Relaxed structures from a DFT study of Fe on Ir's site at the top of the slip by 1/6[11-2] on (111) in Ir (Fm-3m)

They can include metastable forms and reference structures, such as a clean host or a free molecule. Learned potentials proposed many of the starting structures, and made any amorphous part.

A guest at one site (FeIr119, net moment 3.4 μB), relaxed in r2SCAN with the slip held:
120
Lattice="8.1569 -4.7094 0 0 9.4187 0 -0.571 1.2401 22.2693" pbc="T T T"
Ir 5.441 -1.567 1.079
Ir 1.367 0.789 1.087
Ir 4.07 0.79 1.087
Ir 6.796 0.781 1.079
Ir 0.005 3.136 1.083
Ir 2.72 3.132 1.087
Ir 5.433 3.136 1.083
Ir 1.363 5.495 1.079
Ir 4.074 5.495 1.079
Ir 6.798 5.491 1.079
Ir -0.003 7.852 1.079
Ir 2.719 7.855 1.083
Ir 4.068 -0.768 3.296
Ir 6.797 -0.785 3.295
Ir 0.019 1.57 3.294
Fe 2.719 1.57 3.295
Ir 5.42 1.57 3.296
Ir 1.368 3.907 3.295
Ir 4.069 3.907 3.295
Ir 6.798 3.925 3.296
Ir 0 6.279 3.296
Ir 2.719 6.279 3.295
Ir 5.438 6.279 3.295
Ir 1.369 8.651 3.295
Ir 6.8 -2.351 5.514
Ir 2.719 0.006 5.507
Ir 5.432 0.003 5.51
Ir 4.07 2.35 5.506
Ir 1.367 2.351 5.506
Ir 6.796 2.358 5.514
Ir -0.003 4.707 5.513
Ir 2.719 4.703 5.509
Ir 5.44 4.707 5.514
Ir 1.363 7.064 5.513
Ir 4.075 7.063 5.513
Ir 0.005 9.422 5.509
Ir 5.434 -1.569 7.729
Ir 1.363 0.787 7.73
Ir 4.076 0.785 7.73
Ir 6.794 0.788 7.73
Ir -0.004 3.14 7.737
Ir 2.718 3.137 7.729
Ir 5.443 3.142 7.736
Ir 1.358 5.49 7.729
Ir 4.079 5.49 7.73
Ir 6.801 5.498 7.73
Ir 0.005 7.85 7.73
Ir 2.718 7.846 7.737
Ir 4.08 -0.785 9.94
Ir 6.8 -0.786 9.931
Ir 0 1.568 9.94
Ir 2.719 1.571 9.933
Ir 5.437 1.569 9.939
Ir 1.361 3.926 9.938
Ir 4.077 3.923 9.939
Ir 6.795 3.924 9.93
Ir 0.001 6.279 9.938
Ir 2.719 6.282 9.93
Ir 5.438 6.28 9.938
Ir 1.359 8.635 9.94
Ir 4.867 -1.9 12.261
Ir 7.586 -1.9 12.26
Ir 0.788 0.456 12.262
Ir 3.507 0.455 12.261
Ir 6.227 0.455 12.261
Ir 2.148 2.809 12.261
Ir 4.868 2.81 12.26
Ir 7.585 2.81 12.259
Ir 0.788 5.165 12.261
Ir 3.508 5.166 12.259
Ir 6.226 5.164 12.261
Ir 2.147 7.52 12.262
Ir 7.585 -3.469 14.467
Ir 3.507 -1.115 14.468
Ir 6.227 -1.115 14.467
Ir 2.148 1.241 14.465
Ir 4.866 1.241 14.467
Ir 7.586 1.24 14.468
Ir 0.79 3.595 14.465
Ir 3.506 3.594 14.465
Ir 6.227 3.594 14.467
Ir 2.148 5.949 14.466
Ir 4.868 5.95 14.468
Ir 0.788 8.304 14.467
Ir 6.227 -2.685 16.685
Ir 2.148 -0.331 16.685
Ir 4.867 -0.329 16.685
Ir 7.585 -0.329 16.684
Ir 0.789 2.025 16.684
Ir 3.507 2.025 16.683
Ir 6.226 2.025 16.685
Ir 2.148 4.379 16.684
Ir 4.868 4.38 16.685
Ir 7.586 4.38 16.684
Ir 0.789 6.735 16.685
Ir 3.507 6.734 16.684
Ir 4.867 -1.9 18.906
Ir 7.586 -1.899 18.904
Ir 0.788 0.454 18.904
Ir 3.507 0.455 18.904
Ir 6.224 0.457 18.912
Ir 2.148 2.81 18.91
Ir 4.867 2.811 18.904
Ir 7.586 2.81 18.906
Ir 0.788 5.164 18.904
Ir 3.508 5.164 18.905
Ir 6.229 5.166 18.912
Ir 2.148 7.517 18.913
Ir 7.583 -3.471 21.121
Ir 3.509 -1.11 21.128
Ir 6.229 -1.119 21.128
Ir 2.148 1.242 21.128
Ir 4.869 1.239 21.121
Ir 7.59 1.239 21.129
Ir 0.79 3.594 21.128
Ir 3.506 3.594 21.129
Ir 6.223 3.591 21.128
Ir 4.863 5.948 21.129
Ir 2.148 5.952 21.121
Ir 0.787 8.309 21.129

A guest at one site (FeIr119, net moment 3.4 μB), relaxed in r2SCAN with the slip held:
120
Lattice="8.1569 -4.7094 0 0 9.4187 0 -0.571 1.2401 22.2693" pbc="T T T"
Ir 5.439 -1.57 1.076
Ir 1.36 0.785 1.075
Ir 4.078 0.786 1.076
Ir 6.797 0.785 1.077
Ir -0.002 3.14 1.078
Ir 2.719 3.139 1.076
Ir 5.439 3.14 1.077
Ir 1.359 5.495 1.075
Ir 4.078 5.494 1.076
Ir 6.798 5.494 1.076
Ir -0.001 7.849 1.076
Ir 2.719 7.848 1.079
Ir 4.078 -0.785 3.295
Ir 6.794 -0.784 3.304
Ir 0.001 1.571 3.294
Ir 2.719 1.57 3.302
Ir 5.437 1.571 3.295
Ir 1.36 3.925 3.295
Ir 4.079 3.924 3.295
Ir 6.8 3.926 3.304
Ir 0 6.278 3.296
Ir 2.719 6.276 3.304
Ir 5.438 6.279 3.295
Ir 1.361 8.634 3.294
Ir 6.799 -2.359 5.521
Ir 2.721 0.001 5.521
Ir 5.442 0 5.514
Ir 1.361 2.356 5.522
Ir 4.078 2.354 5.523
Ir 6.794 2.351 5.523
Ir 0.003 4.71 5.52
Ir 2.721 4.712 5.515
Ir 5.434 4.709 5.523
Ir 1.357 7.068 5.521
Ir 4.08 7.067 5.52
Ir -0.007 9.414 5.506
Ir 5.441 -1.567 7.737
Ir 1.365 0.788 7.727
Ir 6.796 0.783 7.74
Ir 0.008 3.139 7.74
Ir 5.43 3.135 7.746
Ir 1.365 5.496 7.737
Ir 4.077 5.493 7.74
Ir 6.803 5.491 7.738
Ir 0 7.855 7.739
Ir 2.722 7.856 7.74
Ir 4.063 0.791 7.757
Ir 2.716 3.124 7.757
Ir 4.07 -0.794 9.932
Ir 6.794 -0.786 9.938
Ir 0.024 1.575 9.927
Ir 5.417 1.567 9.944
Ir 1.347 3.921 9.932
Ir 4.065 3.907 9.944
Ir 6.799 3.925 9.944
Ir -0.001 6.284 9.941
Ir 2.717 6.277 9.937
Ir 5.442 6.277 9.94
Ir 1.376 8.653 9.928
Fe 2.733 1.578 9.985
Ir 0.797 0.461 12.238
Ir 3.516 0.452 12.249
Ir 2.151 2.82 12.249
Ir 4.864 -1.899 12.258
Ir 7.586 -1.9 12.255
Ir 6.224 0.456 12.258
Ir 4.858 2.804 12.257
Ir 7.582 2.812 12.262
Ir 0.788 5.161 12.258
Ir 3.508 5.164 12.257
Ir 6.225 5.16 12.262
Ir 2.147 7.519 12.255
Ir 2.149 1.241 14.449
Ir 7.588 -3.469 14.458
Ir 3.506 -1.116 14.468
Ir 6.225 -1.116 14.463
Ir 4.867 1.241 14.465
Ir 7.585 1.24 14.464
Ir 0.787 3.595 14.469
Ir 3.507 3.593 14.465
Ir 6.228 3.596 14.465
Ir 2.147 5.949 14.462
Ir 4.867 5.949 14.464
Ir 0.79 8.307 14.459
Ir 6.227 -2.685 16.68
Ir 2.147 -0.328 16.68
Ir 4.867 -0.33 16.681
Ir 7.587 -0.331 16.677
Ir 0.789 2.023 16.68
Ir 3.507 2.025 16.679
Ir 6.226 2.025 16.682
Ir 2.148 4.379 16.682
Ir 4.868 4.38 16.681
Ir 7.586 4.38 16.681
Ir 0.789 6.735 16.68
Ir 3.506 6.737 16.677
Ir 4.867 -1.9 18.903
Ir 7.586 -1.899 18.903
Ir 0.789 0.455 18.903
Ir 3.508 0.455 18.904
Ir 6.227 0.455 18.905
Ir 2.149 2.81 18.903
Ir 4.867 2.81 18.902
Ir 7.586 2.81 18.903
Ir 0.788 5.165 18.903
Ir 3.507 5.165 18.902
Ir 6.226 5.165 18.905
Ir 2.148 7.52 18.905
Ir 7.586 -3.469 21.124
Ir 3.508 -1.115 21.125
Ir 6.227 -1.115 21.124
Ir 2.148 1.241 21.123
Ir 4.866 1.241 21.126
Ir 7.586 1.241 21.125
Ir 0.789 3.595 21.123
Ir 3.507 3.593 21.123
Ir 6.226 3.595 21.125
Ir 2.148 5.949 21.124
Ir 4.867 5.95 21.125
Ir 0.789 8.304 21.125

A guest at one site (FeIr119, net moment 3.7 μB), relaxed in r2SCAN with the slip held:
120
Lattice="8.1569 -4.7094 0 0 9.4187 0 -0.571 1.2401 22.2693" pbc="T T T"
Ir 5.435 -1.568 1.083
Ir 1.359 0.785 1.08
Ir 4.079 0.786 1.075
Ir 6.798 0.785 1.077
Ir 0 3.14 1.074
Ir 2.72 3.139 1.075
Ir 5.441 3.141 1.085
Ir 1.359 5.491 1.083
Ir 4.078 5.494 1.076
Ir 6.797 5.495 1.074
Ir 0 7.848 1.074
Ir 2.719 7.848 1.075
Ir 4.08 -0.786 3.293
Ir 6.801 -0.786 3.299
Ir 0.002 1.569 3.298
Ir 2.716 1.568 3.3
Ir 5.435 1.567 3.299
Ir 1.36 3.926 3.293
Ir 4.074 3.923 3.3
Ir 6.795 3.923 3.292
Ir -0.001 6.283 3.299
Ir 2.72 6.283 3.299
Ir 5.441 6.276 3.298
Ir 1.36 8.636 3.298
Ir 6.803 -2.357 5.525
Ir 2.711 0.005 5.529
Ir 5.438 -0.004 5.52
Ir 1.36 2.347 5.529
Ir 4.074 2.352 5.526
Ir 6.795 2.356 5.521
Ir 0.004 4.711 5.521
Ir 2.715 4.711 5.521
Ir 5.438 4.707 5.521
Ir 1.36 7.07 5.525
Ir 4.082 7.067 5.521
Ir 0.005 9.421 5.523
Ir 5.437 -1.57 7.736
Fe 1.355 0.783 7.749
Ir 4.057 0.785 7.736
Ir 6.797 0.785 7.734
Ir 0.012 3.124 7.735
Ir 2.708 3.12 7.736
Ir 5.44 3.141 7.734
Ir 1.359 5.494 7.736
Ir 4.078 5.494 7.734
Ir 6.819 5.495 7.733
Ir 0.011 7.867 7.734
Ir 2.711 7.868 7.736
Ir 4.07 -0.782 9.933
Ir 6.793 -0.787 9.934
Ir 0.01 1.56 9.924
Ir 2.716 1.569 9.93
Ir 5.44 1.574 9.936
Ir 1.358 3.916 9.932
Ir 4.084 3.924 9.937
Ir 6.804 3.928 9.93
Ir 0.001 6.277 9.936
Ir 2.714 6.277 9.934
Ir 5.437 6.282 9.935
Ir 1.357 8.647 9.923
Ir 0.793 0.458 12.25
Ir 4.866 -1.898 12.259
Ir 7.586 -1.899 12.26
Ir 3.508 0.453 12.261
Ir 6.225 0.458 12.259
Ir 2.146 2.811 12.261
Ir 4.863 2.808 12.261
Ir 7.587 2.81 12.256
Ir 0.789 5.164 12.259
Ir 3.508 5.162 12.259
Ir 6.227 5.166 12.255
Ir 2.148 7.519 12.259
Ir 7.586 -3.47 14.463
Ir 3.507 -1.115 14.467
Ir 6.228 -1.115 14.462
Ir 2.147 1.24 14.464
Ir 4.867 1.24 14.465
Ir 7.585 1.241 14.463
Ir 0.787 3.595 14.466
Ir 3.508 3.595 14.465
Ir 6.228 3.596 14.465
Ir 4.868 5.948 14.463
Ir 2.149 5.951 14.461
Ir 0.787 8.304 14.462
Ir 6.226 -2.684 16.68
Ir 2.148 -0.33 16.682
Ir 4.867 -0.33 16.683
Ir 7.586 -0.33 16.68
Ir 0.789 2.024 16.683
Ir 3.508 2.025 16.68
Ir 6.227 2.025 16.682
Ir 2.147 4.379 16.681
Ir 4.867 4.38 16.684
Ir 7.586 4.379 16.681
Ir 0.788 6.735 16.683
Ir 3.507 6.734 16.68
Ir 4.867 -1.9 18.905
Ir 7.587 -1.899 18.903
Ir 0.788 0.456 18.904
Ir 3.507 0.456 18.906
Ir 6.227 0.456 18.906
Ir 2.147 2.809 18.903
Ir 4.866 2.81 18.905
Ir 7.586 2.81 18.906
Ir 0.788 5.165 18.904
Ir 3.507 5.164 18.906
Ir 6.226 5.165 18.905
Ir 2.149 7.519 18.906
Ir 7.587 -3.469 21.125
Ir 3.508 -1.114 21.126
Ir 6.226 -1.114 21.126
Ir 2.147 1.241 21.125
Ir 4.867 1.24 21.126
Ir 7.586 1.241 21.125
Ir 0.788 3.595 21.126
Ir 3.508 3.595 21.127
Ir 6.226 3.595 21.125
Ir 2.148 5.949 21.125
Ir 4.867 5.949 21.126
Ir 0.789 8.303 21.126

A guest at one site (FeIr119, net moment 3.3 μB), relaxed in r2SCAN with the slip held:
120
Lattice="8.1569 -4.7094 0 0 9.4187 0 -0.571 1.2401 22.2693" pbc="T T T"
Ir 5.441 -1.573 1.079
Ir 1.36 0.787 1.078
Ir 4.081 0.784 1.072
Ir 6.802 0.784 1.08
Ir 0.001 3.139 1.078
Ir 2.718 3.139 1.079
Ir 5.435 3.136 1.079
Ir 1.36 5.497 1.072
Ir 4.074 5.493 1.079
Ir 6.795 5.493 1.074
Ir -0.001 7.853 1.079
Ir 2.72 7.853 1.079
Ir 4.081 -0.782 3.299
Ir 6.803 -0.788 3.303
Ir 0.008 1.574 3.307
Ir 2.711 1.574 3.306
Ir 5.437 1.566 3.3
Ir 1.36 3.917 3.305
Ir 4.074 3.921 3.303
Ir 6.795 3.928 3.299
Ir 0.003 6.28 3.3
Ir 2.715 6.279 3.299
Ir 5.439 6.275 3.299
Ir 1.36 8.639 3.303
Ir 6.817 -2.355 5.517
Ir 2.71 0.017 5.517
Ir 5.439 0 5.517
Fe 1.358 2.354 5.514
Ir 4.059 2.354 5.517
Ir 6.798 2.355 5.518
Ir 0.01 4.693 5.516
Ir 2.709 4.693 5.516
Ir 5.437 4.709 5.516
Ir 1.36 7.065 5.517
Ir 4.079 7.064 5.518
Ir 0.009 9.436 5.517
Ir 5.44 -1.566 7.731
Ir 1.358 0.795 7.723
Ir 4.073 0.787 7.726
Ir 6.796 0.782 7.73
Ir 0.009 3.132 7.723
Ir 2.71 3.135 7.721
Ir 5.436 3.143 7.73
Ir 1.359 5.489 7.725
Ir 4.08 5.491 7.73
Ir 6.803 5.497 7.726
Ir 0.004 7.849 7.731
Ir 2.716 7.849 7.73
Ir 4.075 -0.785 9.935
Ir 6.802 -0.781 9.942
Ir -0.004 1.568 9.938
Ir 2.719 1.571 9.937
Ir 5.436 1.573 9.934
Ir 1.359 3.923 9.936
Ir 4.074 3.922 9.939
Ir 6.799 3.925 9.935
Ir -0.001 6.276 9.935
Ir 2.721 6.276 9.934
Ir 5.439 6.28 9.935
Ir 1.366 8.636 9.941
Ir 4.868 -1.901 12.26
Ir 7.586 -1.899 12.263
Ir 0.789 0.455 12.262
Ir 3.508 0.455 12.262
Ir 6.226 0.452 12.254
Ir 2.147 2.809 12.258
Ir 4.868 2.811 12.261
Ir 7.585 2.811 12.26
Ir 0.79 5.165 12.261
Ir 3.508 5.165 12.26
Ir 6.227 5.166 12.258
Ir 2.144 7.521 12.254
Ir 7.585 -3.47 14.465
Ir 3.507 -1.115 14.463
Ir 6.226 -1.115 14.466
Ir 2.149 1.24 14.466
Ir 4.867 1.241 14.466
Ir 7.585 1.24 14.463
Ir 0.79 3.596 14.466
Ir 3.508 3.595 14.464
Ir 6.226 3.595 14.465
Ir 2.148 5.949 14.464
Ir 4.866 5.95 14.467
Ir 0.789 8.304 14.467
Ir 6.227 -2.684 16.684
Ir 2.148 -0.33 16.684
Ir 4.867 -0.33 16.684
Ir 7.587 -0.33 16.682
Ir 0.788 2.025 16.682
Ir 3.507 2.026 16.685
Ir 6.227 2.025 16.684
Ir 2.147 4.379 16.683
Ir 4.867 4.379 16.684
Ir 7.586 4.38 16.684
Ir 0.788 6.734 16.683
Ir 3.507 6.735 16.683
Ir 4.867 -1.9 18.906
Ir 7.586 -1.899 18.906
Ir 0.789 0.454 18.907
Ir 3.508 0.455 18.907
Ir 6.226 0.456 18.906
Ir 2.148 2.81 18.905
Ir 4.867 2.81 18.906
Ir 7.586 2.81 18.906
Ir 0.789 5.164 18.906
Ir 3.508 5.165 18.907
Ir 6.226 5.164 18.905
Ir 2.148 7.519 18.905
Ir 7.586 -3.47 21.124
Ir 3.507 -1.115 21.126
Ir 6.226 -1.114 21.124
Ir 2.148 1.24 21.124
Ir 4.865 1.241 21.132
Ir 7.586 1.24 21.123
Ir 0.789 3.595 21.13
Ir 3.508 3.596 21.124
Ir 6.226 3.595 21.127
Ir 2.148 5.949 21.124
Ir 4.87 5.951 21.132
Ir 0.789 8.302 21.132

A guest at one site (FeIr119, net moment 3.5 μB), relaxed in r2SCAN with the slip held:
120
Lattice="8.1569 -4.7094 0 0 9.4187 0 -0.571 1.2401 22.2693" pbc="T T T"
Ir 5.438 -1.57 1.076
Fe 1.36 0.785 1.075
Ir 4.059 0.785 1.075
Ir 6.797 0.785 1.075
Ir 0.009 3.124 1.075
Ir 2.709 3.122 1.075
Ir 5.438 3.14 1.076
Ir 1.359 5.494 1.075
Ir 4.078 5.494 1.075
Ir 6.817 5.494 1.075
Ir 0.01 7.867 1.075
Ir 2.71 7.865 1.077
Ir 4.073 -0.782 3.288
Ir 6.794 -0.788 3.291
Ir 0.008 1.565 3.284
Ir 2.713 1.566 3.286
Ir 5.437 1.573 3.292
Ir 1.359 3.918 3.287
Ir 4.081 3.922 3.292
Ir 6.803 3.928 3.288
Ir 0.004 6.279 3.291
Ir 2.716 6.278 3.291
Ir 5.439 6.283 3.291
Ir 1.359 8.642 3.284
Ir 6.795 -2.353 5.52
Ir 2.718 0.001 5.514
Ir 5.435 0.003 5.513
Ir 1.359 2.353 5.514
Ir 4.081 2.356 5.521
Ir 6.802 2.356 5.514
Ir -0.001 4.705 5.513
Ir 2.72 4.705 5.513
Ir 5.441 4.713 5.514
Ir 1.36 7.061 5.52
Ir 4.074 7.065 5.513
Ir 0.002 9.42 5.513
Ir 5.44 -1.571 7.727
Ir 1.359 0.785 7.728
Ir 4.079 0.784 7.735
Ir 6.797 0.785 7.733
Ir 0 3.14 7.734
Ir 2.719 3.14 7.735
Ir 5.435 3.138 7.726
Ir 1.36 5.497 7.727
Ir 4.078 5.494 7.732
Ir 6.797 5.494 7.734
Ir -0.001 7.849 7.734
Ir 2.719 7.849 7.735
Ir 4.078 -0.787 9.938
Ir 6.797 -0.785 9.937
Ir 0.001 1.57 9.937
Ir 2.718 1.569 9.936
Ir 5.438 1.571 9.938
Ir 1.357 3.925 9.936
Ir 4.079 3.924 9.939
Ir 6.798 3.925 9.936
Ir 0.001 6.279 9.938
Ir 2.719 6.279 9.937
Ir 5.438 6.28 9.937
Ir 1.359 8.635 9.936
Ir 4.867 -1.9 12.261
Ir 7.587 -1.9 12.26
Ir 0.788 0.456 12.26
Ir 3.507 0.457 12.264
Ir 6.227 0.456 12.262
Ir 2.15 2.81 12.262
Ir 4.866 2.809 12.263
Ir 7.586 2.81 12.262
Ir 0.788 5.164 12.262
Ir 3.506 5.164 12.262
Ir 6.226 5.165 12.261
Ir 2.149 7.52 12.263
Ir 7.586 -3.469 14.467
Ir 3.508 -1.115 14.468
Ir 6.225 -1.114 14.468
Ir 2.148 1.241 14.468
Ir 4.867 1.24 14.468
Ir 7.586 1.24 14.468
Ir 0.789 3.594 14.467
Ir 3.51 3.596 14.47
Ir 6.226 3.595 14.467
Ir 2.148 5.949 14.467
Ir 4.867 5.949 14.467
Ir 0.788 8.303 14.468
Ir 6.227 -2.684 16.682
Ir 2.147 -0.33 16.682
Ir 4.865 -0.328 16.691
Ir 7.586 -0.33 16.682
Ir 0.788 2.025 16.688
Ir 3.508 2.025 16.683
Ir 6.226 2.025 16.685
Ir 2.148 4.38 16.683
Ir 4.869 4.381 16.691
Ir 7.586 4.379 16.682
Ir 0.789 6.732 16.691
Ir 3.507 6.734 16.684
Ir 4.87 -1.903 18.909
Ir 7.587 -1.9 18.908
Ir 0.789 0.457 18.908
Ir 3.51 0.454 18.901
Ir 6.231 0.454 18.909
Ir 2.147 2.809 18.909
Ir 4.864 2.806 18.909
Ir 7.585 2.814 18.909
Ir 0.788 5.167 18.902
Ir 3.503 5.164 18.909
Ir 6.224 5.163 18.901
Ir 2.149 7.524 18.909
Ir 7.593 -3.465 21.135
Ir 3.51 -1.112 21.128
Ir 6.232 -1.118 21.132
Ir 2.14 1.246 21.136
Ir 4.866 1.237 21.128
Ir 7.589 1.241 21.128
Ir 0.789 3.586 21.136
Ir 3.502 3.591 21.133
Ir 6.224 3.598 21.128
Ir 2.145 5.95 21.128
Ir 4.868 5.946 21.128
Ir 0.789 8.311 21.133
